Relaxed structures: amorphous Sc0.8Zn0.2O1.4 on 4H-SiC

The learned potential PET-MAD made the insulator by melting and quenching. DFT then relaxed each cell, the stacks only partly.

A periodic stack with two interfaces, and hydrogen caps where the channel is cut (C120H24O75Sc36Si120Zn9), relaxed in r2SCAN:
384
Lattice="9.2284 5.328 0 -9.2284 5.328 0 0 0 46.4654" pbc="T T T"
Si -0.023 0.013 0.008
Si 1.567 2.702 0.012
Si 3.094 5.356 0.029
Si -1.533 8.024 0.027
Si 6.159 5.359 0.092
C -3.05 1.818 0.636
C 0.013 1.805 0.594
C 3.092 1.801 0.622
C -7.679 4.468 0.574
C -4.613 4.477 0.555
C -1.527 4.474 0.602
C 1.54 4.479 0.609
C 4.617 4.465 0.65
C -3.068 7.131 0.627
C 0.021 7.138 0.594
C 3.087 7.142 0.596
C 7.688 4.459 0.667
Si -3.069 1.786 2.521
Si 0.001 1.78 2.503
Si -7.686 4.441 2.489
Si -4.617 4.447 2.489
Si -1.535 4.446 2.502
Si 1.537 4.447 2.509
Si 4.612 4.44 2.527
Si 7.691 4.44 2.535
Si -6.149 7.104 2.508
Si -3.076 7.106 2.513
Si 0.007 7.109 2.497
Si 3.076 7.113 2.5
C -1.538 0.888 3.142
C 1.538 0.888 3.142
C -6.152 3.552 3.142
C -3.076 3.552 3.142
C 0 3.552 3.142
C 3.076 3.552 3.142
C 6.152 3.552 3.142
C -4.614 6.216 3.142
C -1.538 6.216 3.142
C 1.538 6.216 3.142
C 4.614 6.216 3.142
C 0 8.88 3.142
Si -1.538 0.888 5.036
Si 1.538 0.888 5.036
Si -6.152 3.552 5.036
Si -3.076 3.552 5.036
Si 0 3.552 5.036
Si 3.076 3.552 5.036
Si 6.152 3.552 5.036
Si -4.614 6.216 5.036
Si -1.538 6.216 5.036
Si 1.538 6.216 5.036
Si 4.614 6.216 5.036
Si 0 8.88 5.036
C -3.076 1.776 5.666
C 0 1.776 5.666
C 3.076 1.776 5.666
C -7.69 4.44 5.666
C -4.614 4.44 5.666
C -1.538 4.44 5.666
C 1.538 4.44 5.666
C 4.614 4.44 5.666
C 7.69 4.44 5.666
C -3.076 7.104 5.666
C 0 7.104 5.666
C 3.076 7.104 5.666
Si -3.076 1.776 7.554
Si 0 1.776 7.554
Si 3.076 1.776 7.554
Si -7.69 4.44 7.554
Si -4.614 4.44 7.554
Si -1.538 4.44 7.554
Si 1.538 4.44 7.554
Si 4.614 4.44 7.554
Si 7.69 4.44 7.554
Si -3.076 7.104 7.554
Si 0 7.104 7.554
Si 3.076 7.104 7.554
C 0 0 8.178
C -4.614 2.664 8.178
C -1.538 2.664 8.178
C 1.538 2.664 8.178
C 4.614 2.664 8.178
C -6.152 5.328 8.178
C -3.076 5.328 8.178
C 0 5.328 8.178
C 3.076 5.328 8.178
C 6.152 5.328 8.178
C -1.538 7.992 8.178
C 1.538 7.992 8.178
Si 0 0 10.071
Si -4.614 2.664 10.071
Si -1.538 2.664 10.071
Si 1.538 2.664 10.071
Si 4.614 2.664 10.071
Si -6.152 5.328 10.071
Si -3.076 5.328 10.071
Si 0 5.328 10.071
Si 3.076 5.328 10.071
Si 6.152 5.328 10.071
Si -1.538 7.992 10.071
Si 1.538 7.992 10.071
C -3.076 1.776 10.702
C 0 1.776 10.702
C 3.076 1.776 10.702
C -7.69 4.44 10.702
C -4.614 4.44 10.702
C -1.538 4.44 10.702
C 1.538 4.44 10.702
C 4.614 4.44 10.702
C 7.69 4.44 10.702
C -3.076 7.104 10.702
C 0 7.104 10.702
C 3.076 7.104 10.702
H -3.076 1.776 11.772
H 0 1.776 11.772
H 3.076 1.776 11.772
H -7.69 4.44 11.772
H -4.614 4.44 11.772
H -1.538 4.44 11.772
H 1.538 4.44 11.772
H 4.614 4.44 11.772
H 7.69 4.44 11.772
H -3.076 7.104 11.772
H 0 7.104 11.772
H 3.076 7.104 11.772
H -3.076 1.776 15.632
H 0 1.776 15.632
H 3.076 1.776 15.632
H -7.69 4.44 15.632
H -4.614 4.44 15.632
H -1.538 4.44 15.632
H 1.538 4.44 15.632
H 4.614 4.44 15.632
H 7.69 4.44 15.632
H -3.076 7.104 15.632
H 0 7.104 15.632
H 3.076 7.104 15.632
C -3.076 1.776 16.702
C 0 1.776 16.702
C 3.076 1.776 16.702
C -7.69 4.44 16.702
C -4.614 4.44 16.702
C -1.538 4.44 16.702
C 1.538 4.44 16.702
C 4.614 4.44 16.702
C 7.69 4.44 16.702
C -3.076 7.104 16.702
C 0 7.104 16.702
C 3.076 7.104 16.702
Si 0 0 17.333
Si -4.614 2.664 17.333
Si -1.538 2.664 17.333
Si 1.538 2.664 17.333
Si 4.614 2.664 17.333
Si -6.152 5.328 17.333
Si -3.076 5.328 17.333
Si 0 5.328 17.333
Si 3.076 5.328 17.333
Si 6.152 5.328 17.333
Si -1.538 7.992 17.333
Si 1.538 7.992 17.333
C 0 0 19.227
C -4.614 2.664 19.227
C -1.538 2.664 19.227
C 1.538 2.664 19.227
C 4.614 2.664 19.227
C -6.152 5.328 19.227
C -3.076 5.328 19.227
C 0 5.328 19.227
C 3.076 5.328 19.227
C 6.152 5.328 19.227
C -1.538 7.992 19.227
C 1.538 7.992 19.227
Si -3.076 1.776 19.85
Si 0 1.776 19.85
Si 3.076 1.776 19.85
Si -7.69 4.44 19.85
Si -4.614 4.44 19.85
Si -1.538 4.44 19.85
Si 1.538 4.44 19.85
Si 4.614 4.44 19.85
Si 7.69 4.44 19.85
Si -3.076 7.104 19.85
Si 0 7.104 19.85
Si 3.076 7.104 19.85
C -3.076 1.776 21.738
C 0 1.776 21.738
C 3.076 1.776 21.738
C -7.69 4.44 21.738
C -4.614 4.44 21.738
C -1.538 4.44 21.738
C 1.538 4.44 21.738
C 4.614 4.44 21.738
C 7.69 4.44 21.738
C -3.076 7.104 21.738
C 0 7.104 21.738
C 3.076 7.104 21.738
Si -1.538 0.888 22.369
Si 1.538 0.888 22.369
Si -6.152 3.552 22.369
Si -3.076 3.552 22.369
Si 0 3.552 22.369
Si 3.076 3.552 22.369
Si 6.152 3.552 22.369
Si -4.614 6.216 22.369
Si -1.538 6.216 22.369
Si 1.538 6.216 22.369
Si 4.614 6.216 22.369
Si 0 8.88 22.369
C -1.538 0.888 24.262
C 1.538 0.888 24.262
C -6.152 3.552 24.262
C -3.076 3.552 24.262
C 0 3.552 24.262
C 3.076 3.552 24.262
C 6.152 3.552 24.262
C -4.614 6.216 24.262
C -1.538 6.216 24.262
C 1.538 6.216 24.262
C 4.614 6.216 24.262
C 0 8.88 24.262
Si -0.003 1.772 24.899
Si 3.071 1.777 24.923
Si -4.619 4.445 24.896
Si -1.535 4.435 24.89
Si 1.541 4.434 24.927
Si 4.611 4.431 24.924
Si -3.076 7.099 24.891
Si -0.002 7.099 24.889
Si 3.071 7.098 24.893
Si 6.145 7.096 24.875
Si -1.543 9.762 24.882
Si 1.539 9.762 24.888
C 6.115 7.078 26.75
C -0.027 1.749 26.788
C 3.054 1.768 26.831
C -4.632 4.443 26.814
C -1.538 4.408 26.784
C 4.608 4.406 26.84
C -3.078 7.074 26.773
C -0.018 7.083 26.776
C 3.053 7.086 26.779
C -1.556 9.744 26.762
C 1.528 9.739 26.769
C 1.536 4.422 26.853
Si 4.585 7.974 27.344
Si -1.583 2.612 27.377
Si -6.204 5.322 27.432
Si -3.062 5.31 27.388
Si -0.007 5.314 27.418
Si 6.148 5.308 27.401
Si -1.557 7.972 27.381
Si 1.508 7.965 27.405
Si -0.015 10.613 27.367
Si 1.497 2.636 27.493
Si 3.085 5.314 27.489
Si -4.606 7.942 27.486
O -1.77 2.599 29.017
O 6.278 5.397 29.043
O -1.555 7.99 29.045
O 4.55 8.001 29.025
O 0.013 10.504 28.997
O 1.363 2.515 29.113
O -3.001 5.25 29.073
O -6.309 5.275 29.098
O -0.125 5.366 29.077
O 3.147 5.473 29.11
O -4.446 7.783 29.086
O 1.444 7.868 29.06
Zn -4.76 4.486 29.911
Sc 1.325 0.908 30.241
Sc -1.465 4.232 30.169
Sc 2.924 7.051 30.219
Sc 7.717 4.592 30.314
Sc 5.961 6.989 30.349
Sc -0.16 7.077 30.354
Sc -3.257 7.077 30.485
O -0.358 0.54 31.408
O -1.291 5.763 31.401
O -4.068 5.232 31.514
O 4.401 7.664 31.527
O -1.705 8.298 31.5
O -2.127 2.831 31.63
O 1.432 7.006 31.57
O 6.302 5.409 31.732
O -4.355 7.897 31.959
O -7.05 6.35 32.083
Sc -5.245 6.345 32.832
Sc -1.556 1.112 32.873
Sc -3.706 3.48 32.861
Sc 6.099 3.714 32.975
Zn -1.391 6.083 33.255
Zn 1.689 6.865 33.355
Zn 1.418 1.565 33.764
O -4.813 4.677 34.06
O -3.205 1.89 34.185
O -2.026 4.464 34.178
O 7.71 4.513 34.173
O -2.845 7.182 34.227
O -0.302 1.761 34.444
O -0.019 6.985 34.422
O 3.103 1.822 34.598
O 4.957 4.248 34.786
O 2.616 6.25 34.808
Sc 4.593 6.145 35.137
Sc -3.499 5.426 35.27
Sc -1.46 8.094 35.39
Sc -1.355 3.181 35.646
Zn 7.968 5.667 35.687
Sc 4.079 2.813 35.928
Sc 0.823 5.951 36.074
O 0.222 4.075 36.506
O -2.909 4.135 36.74
O -3.935 6.754 36.796
O -1.002 6.727 36.953
O -1.477 9.456 37.015
O -1.63 1.65 37.072
O 4.971 6.309 37.147
O 2.954 3.642 37.367
O 2.064 6.436 37.493
Sc -3.605 2.784 38.097
Sc -2.697 5.905 38.175
Sc 3.585 5.272 38.271
Sc 1.015 3.539 38.366
Sc 7.053 5.46 38.437
Zn -0.985 8.121 38.431
Zn 2.097 7.535 39.014
O -3.437 4.408 39.324
O -0.61 4.413 39.538
O 5.262 4.769 39.533
O -2.572 7.462 39.474
O -2.606 1.819 39.611
O 3.885 7.489 39.555
O 1.208 2.063 39.698
O 2.119 4.76 39.711
O 0.385 7.366 39.685
O -0.821 10.046 39.786
Sc -2.15 3.62 40.689
Sc 0.517 5.48 40.735
Sc 5.15 6.369 40.829
Sc -3.558 8.536 40.919
Sc 0.13 0.923 40.984
Zn 2.323 3.13 40.96
Sc -0.203 8.537 41.247
Zn 3.432 8.352 41.512
O 1.805 9.212 41.712
O -0.982 2.294 41.84
O 3.963 2.602 41.794
O -3.872 2.812 42.032
O 1.239 4.31 42.347
O 5.773 5.112 42.295
O 3.26 6.477 42.285
O 0.172 6.805 42.335
O -2.101 8.074 42.255
O -1.919 4.811 42.37
O -0.395 10.124 42.443
O 1.458 1.364 42.628
Sc 0.17 2.922 43.369
Sc -1.544 6.468 43.483
Sc 3.212 2.02 43.645
Sc 7.303 4.367 43.614
Sc -7.863 4.713 43.56
Sc 1.633 6.126 43.55
Sc -3.001 3.686 43.683
Sc 4.664 6.169 43.719
O -6.242 5.492 44.716
O 1.582 8.043 44.705
O -4.444 2.628 44.799
O 4.606 2.708 44.831
O -1.493 2.799 44.763
O 1.636 2.754 44.837
O -2.987 5.395 44.783
O 0.009 5.434 44.759
O 3.13 5.431 44.837
O -1.57 8.048 44.849
O 9.077 5.25 44.852
O 6.127 5.388 44.921
Si -1.514 2.702 46.439
Si -6.157 5.38 46.392
Si -3.06 5.379 46.445
Si 0.004 5.371 46.426
Si 1.552 8.03 46.368
Si -4.588 2.686 46.458
Si 4.632 2.699 46.455

A periodic stack with two interfaces, and hydrogen caps where the channel is cut (C120H24O75Sc36Si120Zn9), relaxed in r2SCAN:
384
Lattice="9.2284 5.328 0 -9.2284 5.328 0 0 0 46.1471" pbc="T T T"
Si -1.53 2.639 0.021
Si 1.554 2.641 0.028
Si -6.137 5.308 0.013
Si -0.016 5.322 0.027
Si -4.619 7.968 0.02
Si 1.527 7.975 0.014
Si 4.611 7.989 0.008
C 7.682 4.435 0.544
C 0.012 1.743 0.606
C -4.605 4.433 0.623
C -1.534 4.418 0.626
C 1.543 4.44 0.595
C 4.619 4.442 0.565
C -3.078 7.074 0.612
C -0.02 7.102 0.619
C 3.066 7.091 0.612
C 6.153 7.098 0.631
C 1.556 9.744 0.629
C -6.15 7.084 0.652
Si 0.002 1.766 2.505
Si -4.611 4.44 2.511
Si -1.54 4.435 2.516
Si 1.542 4.442 2.503
Si 4.616 4.445 2.486
Si 7.686 4.44 2.479
Si -6.152 7.098 2.524
Si -3.075 7.096 2.507
Si -0.005 7.105 2.514
Si 3.073 7.099 2.505
Si 6.152 7.099 2.509
Si 1.542 9.764 2.515
C -1.538 0.888 3.142
C 1.538 0.888 3.142
C -6.152 3.552 3.142
C -3.076 3.552 3.142
C 0 3.552 3.142
C 3.076 3.552 3.142
C 6.152 3.552 3.142
C -4.614 6.216 3.142
C -1.538 6.216 3.142
C 1.538 6.216 3.142
C 4.614 6.216 3.142
C 0 8.88 3.142
Si -1.538 0.888 5.036
Si 1.538 0.888 5.036
Si -6.152 3.552 5.036
Si -3.076 3.552 5.036
Si 0 3.552 5.036
Si 3.076 3.552 5.036
Si 6.152 3.552 5.036
Si -4.614 6.216 5.036
Si -1.538 6.216 5.036
Si 1.538 6.216 5.036
Si 4.614 6.216 5.036
Si 0 8.88 5.036
C -3.076 1.776 5.666
C 0 1.776 5.666
C 3.076 1.776 5.666
C -7.69 4.44 5.666
C -4.614 4.44 5.666
C -1.538 4.44 5.666
C 1.538 4.44 5.666
C 4.614 4.44 5.666
C 7.69 4.44 5.666
C -3.076 7.104 5.666
C 0 7.104 5.666
C 3.076 7.104 5.666
Si -3.076 1.776 7.554
Si 0 1.776 7.554
Si 3.076 1.776 7.554
Si -7.69 4.44 7.554
Si -4.614 4.44 7.554
Si -1.538 4.44 7.554
Si 1.538 4.44 7.554
Si 4.614 4.44 7.554
Si 7.69 4.44 7.554
Si -3.076 7.104 7.554
Si 0 7.104 7.554
Si 3.076 7.104 7.554
C 0 0 8.178
C -4.614 2.664 8.178
C -1.538 2.664 8.178
C 1.538 2.664 8.178
C 4.614 2.664 8.178
C -6.152 5.328 8.178
C -3.076 5.328 8.178
C 0 5.328 8.178
C 3.076 5.328 8.178
C 6.152 5.328 8.178
C -1.538 7.992 8.178
C 1.538 7.992 8.178
Si 0 0 10.071
Si -4.614 2.664 10.071
Si -1.538 2.664 10.071
Si 1.538 2.664 10.071
Si 4.614 2.664 10.071
Si -6.152 5.328 10.071
Si -3.076 5.328 10.071
Si 0 5.328 10.071
Si 3.076 5.328 10.071
Si 6.152 5.328 10.071
Si -1.538 7.992 10.071
Si 1.538 7.992 10.071
C -3.076 1.776 10.702
C 0 1.776 10.702
C 3.076 1.776 10.702
C -7.69 4.44 10.702
C -4.614 4.44 10.702
C -1.538 4.44 10.702
C 1.538 4.44 10.702
C 4.614 4.44 10.702
C 7.69 4.44 10.702
C -3.076 7.104 10.702
C 0 7.104 10.702
C 3.076 7.104 10.702
H -3.076 1.776 11.772
H 0 1.776 11.772
H 3.076 1.776 11.772
H -7.69 4.44 11.772
H -4.614 4.44 11.772
H -1.538 4.44 11.772
H 1.538 4.44 11.772
H 4.614 4.44 11.772
H 7.69 4.44 11.772
H -3.076 7.104 11.772
H 0 7.104 11.772
H 3.076 7.104 11.772
H -3.076 1.776 15.632
H 0 1.776 15.632
H 3.076 1.776 15.632
H -7.69 4.44 15.632
H -4.614 4.44 15.632
H -1.538 4.44 15.632
H 1.538 4.44 15.632
H 4.614 4.44 15.632
H 7.69 4.44 15.632
H -3.076 7.104 15.632
H 0 7.104 15.632
H 3.076 7.104 15.632
C -3.076 1.776 16.702
C 0 1.776 16.702
C 3.076 1.776 16.702
C -7.69 4.44 16.702
C -4.614 4.44 16.702
C -1.538 4.44 16.702
C 1.538 4.44 16.702
C 4.614 4.44 16.702
C 7.69 4.44 16.702
C -3.076 7.104 16.702
C 0 7.104 16.702
C 3.076 7.104 16.702
Si 0 0 17.333
Si -4.614 2.664 17.333
Si -1.538 2.664 17.333
Si 1.538 2.664 17.333
Si 4.614 2.664 17.333
Si -6.152 5.328 17.333
Si -3.076 5.328 17.333
Si 0 5.328 17.333
Si 3.076 5.328 17.333
Si 6.152 5.328 17.333
Si -1.538 7.992 17.333
Si 1.538 7.992 17.333
C 0 0 19.227
C -4.614 2.664 19.227
C -1.538 2.664 19.227
C 1.538 2.664 19.227
C 4.614 2.664 19.227
C -6.152 5.328 19.227
C -3.076 5.328 19.227
C 0 5.328 19.227
C 3.076 5.328 19.227
C 6.152 5.328 19.227
C -1.538 7.992 19.227
C 1.538 7.992 19.227
Si -3.076 1.776 19.85
Si 0 1.776 19.85
Si 3.076 1.776 19.85
Si -7.69 4.44 19.85
Si -4.614 4.44 19.85
Si -1.538 4.44 19.85
Si 1.538 4.44 19.85
Si 4.614 4.44 19.85
Si 7.69 4.44 19.85
Si -3.076 7.104 19.85
Si 0 7.104 19.85
Si 3.076 7.104 19.85
C -3.076 1.776 21.738
C 0 1.776 21.738
C 3.076 1.776 21.738
C -7.69 4.44 21.738
C -4.614 4.44 21.738
C -1.538 4.44 21.738
C 1.538 4.44 21.738
C 4.614 4.44 21.738
C 7.69 4.44 21.738
C -3.076 7.104 21.738
C 0 7.104 21.738
C 3.076 7.104 21.738
Si -1.538 0.888 22.368
Si 1.538 0.888 22.368
Si -6.152 3.552 22.368
Si -3.076 3.552 22.368
Si 0 3.552 22.368
Si 3.076 3.552 22.368
Si 6.152 3.552 22.368
Si -4.614 6.216 22.368
Si -1.538 6.216 22.368
Si 1.538 6.216 22.368
Si 4.614 6.216 22.368
Si 0 8.88 22.368
C -1.538 0.888 24.262
C 1.538 0.888 24.262
C -6.152 3.552 24.262
C -3.076 3.552 24.262
C 0 3.552 24.262
C 3.076 3.552 24.262
C 6.152 3.552 24.262
C -4.614 6.216 24.262
C -1.538 6.216 24.262
C 1.538 6.216 24.262
C 4.614 6.216 24.262
C 0 8.88 24.262
Si -0.003 1.774 24.9
Si 3.078 1.784 24.912
Si -7.685 4.442 24.89
Si -4.622 4.438 24.899
Si -1.544 4.445 24.894
Si 1.543 4.438 24.904
Si 4.61 4.44 24.905
Si 7.689 4.443 24.897
Si -3.074 7.108 24.9
Si -0.004 7.102 24.887
Si 3.082 7.101 24.884
Si 6.155 7.101 24.899
C -3.071 1.777 26.795
C -0.01 1.777 26.8
C 3.08 1.804 26.823
C -7.681 4.447 26.781
C -4.637 4.442 26.796
C 1.542 4.444 26.807
C 4.609 4.45 26.808
C -1.562 4.461 26.788
C 7.689 4.451 26.792
C -3.07 7.125 26.804
C -0.002 7.105 26.774
C 3.091 7.1 26.765
Si 1.56 7.982 27.343
Si -1.545 2.684 27.408
Si 1.518 2.671 27.445
Si -0.011 5.326 27.396
Si 3.079 5.342 27.439
Si 6.15 5.33 27.434
Si -6.162 5.354 27.44
Si -3.114 5.353 27.404
Si -1.521 8.008 27.414
Si 4.614 7.986 27.41
Si 0.005 10.65 27.402
Si 4.631 2.69 27.452
O 0.022 5.257 29.032
O -3.313 5.362 29.047
O 1.559 7.906 28.979
O 1.364 2.613 29.089
O -1.566 2.83 29.054
O 6.073 5.261 29.077
O -6.192 5.515 29.085
O 3.109 5.454 29.104
O 4.704 7.917 29.061
O -4.458 8.011 29.115
O -1.442 8.127 29.071
O 0.111 10.548 29.057
Zn 1.456 6.133 29.992
Sc -3.088 3.658 30.13
Sc 0.205 8.766 30.119
Sc 1.396 0.931 30.318
Sc 4.629 6.187 30.32
Sc -4.73 6.384 30.299
Sc -0.05 3.632 30.361
Sc -2.906 8.854 30.422
O -3.193 2.1 31.396
O -1.63 4.442 31.359
O -7.663 4.473 31.539
O -3.247 7.173 31.5
O 0.594 7.22 31.53
O 0.112 1.92 31.585
O 1.368 4.488 31.591
O 5.57 4.929 31.602
O -6.313 6.851 31.586
O -1.155 9.487 31.704
O -4.36 4.647 31.864
O 3.503 6.887 32.085
Sc 7.163 6.004 32.209
Sc -2.613 5.601 32.495
Sc 1.838 6.056 32.81
Sc -6.306 5.292 32.885
Sc 0.381 8.777 32.879
Sc -4.35 2.596 32.973
Sc 1.578 2.927 32.973
O 6.246 6.68 33.954
O 2.236 4.557 34.109
O 2.682 1.581 34.209
O -8 4.75 34.156
O 1.158 7.405 34.224
O 0.091 2.58 34.413
O -5.257 4.002 34.368
O -2.378 5.092 34.487
Zn -0.934 3.923 35.278
Sc 0.837 1.008 35.409
Sc 2.277 8.585 35.423
Sc -3.844 4.591 35.747
Zn 2.718 5.351 35.698
Zn -5.744 7.074 35.866
Sc 6.457 6.503 35.969
O 3.496 7.125 36.078
O -0.899 0.578 36.453
O -2.7 3.114 36.517
O -7.566 4.529 36.854
O -4.724 5.94 36.898
O 1.872 1.922 36.979
O -0.288 4.501 37.047
O 5.5 5.318 37.242
O 2.671 4.872 37.528
O -1.123 8.267 37.549
Zn 3.87 6.393 37.937
Sc -0.052 10.022 37.872
Sc -0.65 6.319 37.957
Sc 1.435 3.516 38.128
Sc 6.4 3.828 38.239
Sc -1.8 3.517 38.408
Sc -6.391 5.965 38.621
O -2.176 5.425 38.859
O -3.122 2.417 39.395
O 7.569 4.918 39.4
O -8.147 5.375 39.418
O 3.248 7.415 39.424
O -0.121 3.188 39.492
O 0.454 6.26 39.517
O -3.763 8.025 39.506
O 2.575 2.469 39.567
O -4.949 5.09 39.849
Sc -3.385 6.241 40.383
Sc -4.737 3.191 40.515
Sc 6.561 6.297 40.709
Sc 1.724 7.298 40.778
Zn -0.132 10.046 40.84
Sc 4.111 3.437 40.884
Zn -0.323 5.02 40.87
Sc 0.905 2.14 41.097
O 4.917 5.274 41.384
O -0.917 0.92 41.723
O -2.002 5.671 41.833
O 0.415 8.555 41.875
O -4.4 7.199 41.981
O 3.129 8.216 42.018
O -3.319 2.522 42.061
O 2.478 3.272 42.065
O -7.355 5.941 42.133
O 1.156 5.982 42.146
O -0.182 3.562 42.232
Sc -2.095 3.881 43.069
Sc -7.291 4.222 43.167
Sc 4.565 6.528 43.266
Sc -6.118 7.057 43.327
Sc 1.427 4.381 43.389
Sc -0.043 7.148 43.368
Zn -3.168 6.98 43.538
Zn -1.289 0.817 43.638
O 3.083 5.386 44.407
O 6.12 5.534 44.39
O -1.617 7.85 44.441
O -1.506 2.612 44.523
O 1.674 2.675 44.537
O -2.992 5.219 44.462
O -6.161 5.317 44.505
O -0.027 5.375 44.513
O -4.638 7.851 44.542
O 1.397 7.989 44.502
O 4.581 7.969 44.542
O 0.149 10.519 44.464
Si -3.067 5.285 46.117
Si 3.083 5.334 46.076
Si 6.144 5.355 46.055
Si -1.57 7.972 46.114
Si 0.042 10.61 46.099
